Relaxed surfaces of Si7P6S2 (P2/m)

Miller indices refer to the conventional cell with roughly a = 13.4 Å, b = 3.5 Å, c = 17.5 Å, beta = 113.1°. A slab's termination, or an adsorbate's site, needn't be the most stable one. Unless it was free, the lattice is the bulk crystal's, which may come from another functional.

A (31-4) slab (60 P, 20 S and 70 Si atoms), relaxed in r2SCAN:
150
Lattice="17.0822 0 0 3.077 17.4597 0 0 0 26.0745" pbc="T T F"
S 5.517 2.906 6.006
P 12.447 9.378 6.074
P 14.806 12.575 6.392
Si 1.826 3.629 6.477
S 13.125 15.716 6.817
Si 13.501 10.989 7.049
P 14.192 2.851 7.176
Si 4.025 3.167 7.245
P 9.583 11.025 7.254
P 4.989 14.17 7.606
Si 0.908 1.799 7.661
P 10.586 12.998 7.746
Si 14.559 16.847 7.742
P 15.732 1.28 7.836
Si 14.3 14.107 7.848
Si 7.048 15.014 7.859
P 13.519 6.513 8.011
Si 11.326 9.67 8.003
P 7.355 17.124 7.98
P 10.922 1.477 8.124
Si 14.704 4.772 8.203
S 16.031 15.521 8.283
P 1.227 3.802 8.737
Si 2.235 0.127 8.842
Si 8.663 13.585 8.793
Si 12.711 2.624 9.015
Si 8.134 11.355 9.05
S 2.629 11.923 9.041
Si 4.712 12.44 9
P 13.015 10.592 9.164
S 4.579 3.466 9.335
Si 4.819 15.364 9.549
S 11.295 16.825 9.507
P 11.456 4.454 9.563
P 10.212 8.394 9.606
P 6 10.728 9.585
Si 11.848 12.416 9.58
Si 16.336 4.158 9.729
Si 9.73 0.782 10.005
Si 15.822 1.902 9.992
P 13.549 13.802 9.998
Si 12.918 6.1 10.14
P 2.684 15.179 10.213
Si 2.716 3.233 10.339
P 13.73 1.513 10.71
P 8.668 2.613 10.737
Si 9.424 10.294 10.675
P 8.63 14.833 10.655
Si 12.487 15.598 10.822
P 2.531 1.068 10.911
Si 2.426 13.044 10.876
P 11.91 7.956 11.017
Si 6.433 14.458 11.114
P 16.504 5.703 11.31
S 14.015 17.033 11.299
Si 5.823 12.189 11.42
Si 0.34 1.047 11.492
Si 10.381 3.89 11.483
P 10.976 11.723 11.522
S 17.421 12.919 11.475
Si 14.336 5.334 11.886
S 6.127 0.401 12.114
S 2.652 4.55 12.052
P 9.199 5.716 12.061
Si 9.796 13.536 12.122
Si 19.903 16.313 12.142
Si 13.721 3.099 12.313
P 8.146 9.471 12.345
P 3.746 11.915 12.326
Si 7.607 1.855 12.607
P 17.722 16.235 12.71
Si 17.688 4.466 12.775
Si 10.746 7.179 12.837
P 11.524 14.868 12.761
P 6.363 15.685 12.995
P 11.636 2.86 13.08
Si 7.254 11.365 13.237
P 6.476 3.676 13.314
Si 17.394 14.079 13.299
P 17.36 2.31 13.365
Si 10.392 16.69 13.467
P 14.253 6.63 13.749
P 9.853 9.074 13.729
Si 4.278 15.446 13.761
Si 15.178 2.232 13.933
S 8.795 0.684 13.96
Si 8.203 5.009 13.952
P 8.801 12.828 14.013
S 15.348 13.994 14.022
Si 3.663 13.211 14.188
Si 14.582 0.038 14.582
S 17.661 5.625 14.599
P 7.024 6.822 14.553
Si 7.618 14.655 14.592
Si 12.176 6.356 14.655
S 3.985 1.511 14.775
P 18.577 12.842 14.765
Si 11.567 4.087 14.96
P 6.089 10.589 15.058
P 12.392 0.017 15.163
Si 15.574 5.501 15.199
Si 5.513 2.947 15.252
P 9.332 15.931 15.337
P 9.37 3.712 15.419
Si 8.576 8.251 15.4
P 4.27 17.031 15.365
Si 15.284 15.312 15.735
P 15.315 3.366 15.862
Si 5.082 12.445 15.935
Si 5.192 0.303 16.069
P 4.451 4.743 16.076
Si 19.26 16.643 16.082
Si 18.746 14.386 16.346
Si 13.181 3.181 16.526
Si 6.151 6.128 16.494
P 12 7.817 16.49
P 7.788 10.151 16.469
P 6.543 14.091 16.512
S 6.705 1.719 16.567
S 13.421 15.079 16.739
P 4.985 7.953 16.91
S 15.37 6.621 17.033
Si 9.865 7.19 17.025
Si 13.287 6.105 17.075
Si 5.288 15.921 17.059
Si 12.687 0.958 17.233
Si 9.337 4.96 17.281
P 16.772 14.743 17.337
S 1.968 3.023 17.792
Si 3.296 13.772 17.871
P 7.077 17.068 17.95
P 10.645 1.421 18.094
Si 6.674 8.875 18.071
P 4.48 12.031 18.063
Si 10.952 3.531 18.216
Si 3.699 4.438 18.227
P 19.349 17.265 18.238
Si 3.44 1.697 18.332
P 7.414 5.547 18.328
Si 17.091 16.746 18.414
P 13.011 4.374 18.469
P 8.417 7.52 18.821
Si 13.975 15.378 18.829
P 3.807 15.694 18.898
Si 4.498 7.556 19.025
S 4.874 2.828 19.257
Si 16.173 14.915 19.597
P 3.194 5.97 19.682
P 5.552 9.167 20.001
S 12.483 15.639 20.068
